Relaxed structures: amorphous Co50B19Al16Ni15

A learned potential made each cell by melting and quenching, and DFT then relaxed it at 0 K.

A cell of the glass, with its volume free (Al16B19Co49Ni15), relaxed in r2SCAN:
99
Lattice="10.0556 0 0 0 10.0556 0 0 0 10.0556" pbc="T T T"
Co 1.282 4.491 0.581
B 2.901 3.394 0.664
Co 9.124 3.581 0.823
Co 0.29 8.902 0.786
Co 6.994 2.058 0.89
B 2.918 5.5 0.916
Co 6.253 6.021 0.893
B 1.294 0.627 1.044
Co 9.257 1.033 1.076
B 8.17 5.543 1.068
Co 1.641 7.049 1.135
Co 8.131 7.76 1.179
B 4.537 5.315 1.391
Al 5.516 8.345 1.411
Co 5.059 0.685 1.479
Co 2.892 9.291 1.587
Co 2.83 1.644 1.811
Al 4.973 3.091 1.793
Ni 7.204 4.056 2.158
Co 3.764 6.923 2.195
Al 0.805 2.715 2.309
B 9.047 9.43 2.335
Al 0.098 5.5 2.374
Ni 7.124 9.942 2.5
Co 3.046 4.287 2.551
Co 0.821 0.097 2.862
Co 8.326 1.975 2.931
B 1.822 8.202 2.867
B 3.848 0.585 3.132
Co 7.833 6.194 3.055
Co 9.912 7.768 3.1
Ni 5.401 5.364 3.209
B 7.974 8.299 3.25
B 5.253 9.68 3.336
Ni 5.765 1.67 3.666
Co 5.979 7.831 3.678
B 4.498 3.678 3.836
Ni 2.019 6.424 3.886
Co 3.514 8.633 3.877
B 4.246 6.786 4.11
Al 8.388 4.108 4.228
Ni 0.125 2.136 4.452
Co 9.103 9.891 4.501
Al 1.672 4.014 4.564
Al 2.126 0.864 4.728
Ni 1.231 8.672 4.842
Co 6.117 3.649 4.967
Ni 3.841 5.109 5.103
Co 8.197 7.626 5.066
Al 6.742 9.61 5.134
Ni 4.41 0.218 5.241
Co 7.857 1.864 5.229
Al 10.036 6.213 5.216
Co 3.927 2.561 5.298
Al 6.436 5.942 5.487
Co 4.604 7.681 5.916
B 3.014 8.975 5.852
Ni 9.634 3.744 6.13
Co 5.908 1.616 6.349
Ni 1.733 2.485 6.454
B 3.1 3.961 6.61
Co 1.978 7.287 6.561
Al 9.71 1.309 6.679
Co 9.657 8.506 6.692
Co 1.451 5.054 6.783
Co 7.097 7.858 7.015
Al 7.458 3.634 7.082
Co 1.623 9.921 7.053
Co 4.969 3.579 7.22
Co 7.757 0.089 7.447
Co 3.883 5.784 7.43
Ni 8.653 5.862 7.384
Co 5.498 9.562 7.397
Co 3.694 1.219 7.537
B 0.318 6.7 7.681
B 5.09 7.474 7.896
Co 3.38 8.508 7.944
Co 6.21 5.838 8.053
B 1.69 1.577 8.178
Co 2.625 3.508 8.535
Al 0.018 3.986 8.509
Co 6.138 1.762 8.675
Co 9.933 0.166 8.837
Ni 1.129 8.136 8.758
Co 8.771 8.086 8.8
Al 2.073 5.973 8.938
Co 8.505 2.024 9.005
Co 6.398 7.93 9.323
Al 4.874 4.387 9.444
Co 7.526 4.368 9.414
Co 2.33 0.184 9.455
B 7.706 6.42 9.472
Co 4.668 9.701 9.551
Co 4.075 2.069 9.77
Co 9.705 6.149 9.833
Ni 4.197 6.835 9.768
Ni 1.044 2.212 9.938
B 2.817 8.322 9.929
Al 7.402 9.938 9.951

A cell of the glass, with its volume free (Al16B19Co51Ni15), relaxed in r2SCAN:
101
Lattice="10.1204 0 0 0 10.1204 0 0 0 10.1204" pbc="T T T"
Co 0.222 4.64 0.096
Co 5.375 0.737 0.174
Co 9.994 8.953 0.158
B 4.598 2.668 0.378
Co 7.423 2.265 0.461
Ni 1.725 2.904 0.612
Al 2.509 8.003 0.598
Al 6.109 4.457 0.727
Ni 8.298 5.448 0.72
Ni 2.177 5.669 0.723
B 4.003 9.621 0.916
Co 4.501 6.274 0.992
Co 8.17 7.945 0.951
Ni 9.668 1.041 1.266
Co 5.626 8.447 1.306
Al 7.453 0.003 1.465
Co 3.394 1.349 1.534
Co 9.109 3.304 1.724
Al 3.522 3.892 1.896
Al 0.314 7.159 1.926
Co 5.67 2.531 2.044
Ni 6.67 6.442 2.238
Al 1.455 0.051 2.348
Al 1.008 4.488 2.436
Co 3.479 8.833 2.607
Al 5.224 0.309 2.783
B 8.321 7.475 2.848
Co 2.929 6.486 2.889
B 4.908 7.262 2.902
Co 8.887 5.542 3.039
Co 9.359 9.396 3.048
Co 7.964 1.57 3.181
B 10.045 1.556 3.201
Co 7.262 3.925 3.231
Co 1.857 2.329 3.268
Co 5.081 5.02 3.275
Ni 6.828 8.634 3.508
B 6.212 2.159 3.977
Co 4.227 2.499 4.008
Co 1.426 8.34 3.959
Co 0.722 6.025 4.159
Ni 9.811 3.47 4.264
Co 2.729 4.51 4.295
Al 3.247 0.352 4.624
Co 7.04 6.068 4.649
Co 9.018 7.559 4.659
Ni 4.544 8.214 4.72
B 9.234 1.611 4.767
Co 0.803 0.626 4.93
Co 5.877 0.424 5.048
B 9.103 5.63 5.122
Co 5.962 3.789 5.202
Co 2.571 6.734 5.243
Co 8.481 9.943 5.334
Co 4.707 5.821 5.414
B 0.172 8.927 5.479
Co 7.532 2.051 5.583
Co 2.234 2.692 5.697
B 4.007 3.733 5.725
Al 6.712 8.418 5.969
Co 8.205 4.186 6.11
Al 0.753 4.631 6.149
Co 2.197 8.832 6.195
Co 4.688 1.927 6.54
B 6.573 5.298 6.483
B 8.952 8.347 6.547
Ni 0.441 7.091 6.581
Co 10.033 2.313 6.68
B 3.934 7.51 6.695
Ni 4.518 9.469 6.835
Co 2.939 5.145 6.947
Co 8.197 6.486 6.851
B 8.553 0.977 7.014
Al 2.26 0.873 7.197
B 2.328 7.139 7.31
Co 10.1 9.86 7.331
Co 6.647 0.54 7.449
Ni 5.103 4.332 7.414
B 3.377 3.198 7.453
Co 5.723 6.84 7.463
Co 7.861 2.654 7.964
Co 9.438 4.541 8.077
Co 1.552 3.405 8.249
B 4.807 0.723 8.287
Co 7.939 8.42 8.255
Ni 7.091 4.945 8.532
Ni 1.439 5.877 8.6
Co 1.408 8.449 8.607
Co 5.753 2.588 8.807
Co 3.672 6.896 8.801
Al 5.701 8.869 8.937
Ni 3.393 1.94 9.067
B 5.156 5.578 9.096
Al 9.418 6.808 9.116
Co 3.399 9.634 9.137
Al 8.421 0.462 9.188
Ni 9.79 2.436 9.384
Co 3.636 4.324 9.423
Al 1.348 0.713 9.71
B 8.342 3.803 9.68
Co 6.538 6.86 9.85

A cell of the glass, with its volume free (Al16B19Co49Ni15), relaxed in r2SCAN:
99
Lattice="10.0367 0 0 0 10.0367 0 0 0 10.0367" pbc="T T T"
Ni 9.425 1.899 0.032
Co 1.227 6.089 0.023
Ni 5.578 0.958 0.369
Al 7.758 9.753 0.485
B 8.418 3.574 0.722
Co 8.798 5.566 0.677
Co 6.719 6.695 0.741
Ni 0.465 3.954 0.882
Al 0.609 0.154 0.983
B 4.002 2.169 1.007
B 5.249 5.228 0.978
Co 3.499 6.255 1.15
Co 9.165 7.77 1.195
Al 4.965 8.424 1.164
Ni 3.182 0.033 1.341
Co 2.052 2.256 1.442
B 2.098 4.905 1.575
Co 1.498 7.977 1.552
Co 7.667 2.053 1.818
B 5.637 2.494 1.84
Co 6.678 4.28 1.986
Co 4.021 4.017 2.135
Ni 0.514 6.014 2.414
Co 7.058 8.222 2.495
Ni 8.783 9.966 2.614
Al 6.164 0.418 2.68
Co 9.038 4.027 2.731
Co 0.052 1.914 2.76
Co 5.251 6.451 2.753
Ni 4.058 1.768 2.977
Al 7.964 6.123 3.041
Ni 3.241 8.07 3.022
Co 1.43 3.821 3.121
Co 1.235 9.703 3.393
Al 2.815 5.792 3.497
Co 9.475 7.943 3.485
B 3.393 0.018 3.553
B 8.28 2.499 3.747
Co 6.314 2.493 3.906
B 3.242 3.412 3.901
B 1.39 7.604 3.894
Co 5.233 8.654 3.976
Al 5.294 4.632 4.259
Co 2.085 1.691 4.426
Co 9.975 5.698 4.728
Al 7.578 9.091 4.667
Co 9.177 0.899 4.808
Co 7.669 4.485 4.88
Co 4.944 0.715 4.978
Co 9.922 3.186 4.975
Co 6.588 6.78 4.975
Co 4.263 6.916 5.156
Ni 2.868 9.054 5.229
Co 2.027 4.338 5.317
B 8.583 6.986 5.363
B 7.919 2.537 5.526
Co 0.247 8.396 5.523
Co 4.112 2.945 5.57
Co 1.946 6.671 5.724
B 6.023 2.572 5.886
Co 0.894 0.456 6.071
Co 7.159 0.823 6.293
B 3.462 5.283 6.271
B 8.84 3.961 6.495
B 0.381 4.659 6.537
Co 5.243 8.981 6.471
Co 5.387 5.079 6.619
Al 3.233 0.913 6.764
Ni 1.652 2.641 6.776
B 5.719 7.026 6.842
Ni 7.567 8.118 6.763
Co 9.921 6.724 7.173
Co 9.269 2.03 7.254
Ni 7.127 3.448 7.277
Al 7.602 5.826 7.307
Al 1.902 8.487 7.444
Co 3.78 6.961 7.463
Co 5.343 1.658 7.686
Ni 1.904 5.108 7.735
Al 9.171 9.61 7.688
Al 3.817 3.577 7.836
Co 9.353 4.479 8.444
Co 6.806 9.859 8.351
Ni 1.07 0.706 8.452
Co 5.847 7.73 8.74
Al 4.419 9.627 8.75
Al 1.206 2.977 8.983
Co 4.929 5.681 9.105
B 2.992 6.051 9.123
B 9.608 6.489 9.096
Ni 8.171 7.786 9.051
Al 7.316 2.138 9.19
Co 3.289 1.617 9.284
Co 0.541 8.375 9.39
Co 7.067 4.657 9.517
B 2.295 9.715 9.524
Co 3.069 7.951 9.66
Co 5.221 3.352 9.945
Co 2.956 4.179 9.977

A cell of the glass, with its volume free (Al16B19Co51Ni15), relaxed in r2SCAN:
101
Lattice="10.1124 0 0 0 10.1124 0 0 0 10.1124" pbc="T T T"
Co 0.891 3.855 0.031
Ni 3.468 8.913 0.233
Co 7.386 9.354 0.287
Al 3.582 1.218 0.432
Al 5.441 3.058 0.419
Co 7.548 6.692 0.356
B 0.289 7.052 0.847
Co 1.249 1.467 0.946
Ni 1.929 5.965 1.03
Co 9.336 0.267 1.056
Co 3.053 3.601 1.085
Co 9.327 2.826 1.195
Co 9.462 5.336 1.247
Co 7.252 4.443 1.325
Co 1.209 8.779 1.322
Co 5.574 0.194 1.389
Co 4.204 6.862 1.674
B 6.057 6.105 1.767
Co 8.78 8.076 1.94
B 4.48 8.7 2.084
Co 7.018 2.26 2.181
Co 6.394 8.096 2.152
Ni 4.914 4.518 2.387
Ni 4.582 2.025 2.526
Al 1.088 4.075 2.524
Co 3.132 10.047 2.505
B 1.126 0.19 2.624
Ni 0.489 6.849 2.912
Co 7.64 0.125 2.99
Co 2.193 1.999 2.979
Co 7.871 6.114 2.995
Co 9.815 1.528 3.067
Co 8.962 3.92 3.229
B 1.757 8.684 3.313
Al 2.776 5.987 3.353
Co 9.856 9.18 3.59
Ni 5.519 6.5 3.816
B 8.06 2.306 3.876
Al 5.351 9.803 3.852
B 4.944 3.139 4.041
Co 3.643 8.108 3.986
Co 6.743 4.07 4.104
Co 3.025 3.776 4.233
Al 7.56 8.158 4.3
B 4.767 4.86 4.4
Co 0.709 5.156 4.727
B 8.703 5.174 4.696
Co 1.617 0.224 4.77
Co 3.831 1.408 4.768
Co 6.309 1.783 4.758
Co 0.794 2.77 4.771
Co 1.456 7.672 5.004
Co 8.76 0.874 5.096
Ni 9.309 6.925 5.195
Ni 8.688 3.412 5.637
Co 3.538 5.798 5.725
Co 6.956 5.554 5.812
B 2 4.283 5.885
Co 9.715 9.168 5.944
Co 6.846 9.828 5.9
Co 4.869 3.716 6.017
Al 5.409 7.498 5.98
B 6.768 3.275 6.144
B 3.146 7.717 6.065
Co 4.116 9.45 6.085
B 2.64 0.553 6.521
Co 2.654 2.489 6.453
Al 0.399 1.37 6.762
Co 7.714 7.789 6.799
Al 5.184 1.452 6.959
Al 1.578 6.251 7.068
Co 1.862 8.916 7.051
Co 7.667 1.771 7.194
B 3.158 4.295 7.208
Al 8.82 5.46 7.245
Co 0.696 3.92 7.492
B 8.984 3.126 7.623
Co 9.9 7.692 7.61
B 4.645 5.122 7.719
Co 5.859 9.094 7.925
Co 6.466 3.935 7.991
Co 3.912 7.267 8.019
Co 6.323 6.421 8.113
Al 8.475 9.882 8.125
Ni 3.44 0.307 8.308
Ni 4.237 3.07 8.501
Al 2.061 2.351 8.761
B 7.543 7.963 8.828
Ni 9.823 1.845 8.97
Ni 2.761 5.104 9.006
Co 5.676 0.86 9.249
Co 0.235 5.868 9.167
Ni 1.733 7.622 9.243
Al 1.101 9.917 9.2
Ni 8.681 4.097 9.301
B 7.024 5.041 9.491
Al 7.668 1.859 9.833
Ni 9.425 8.258 9.755
Co 5.083 5.391 9.935
B 3.407 6.799 10.006
Al 5.49 7.879 9.981
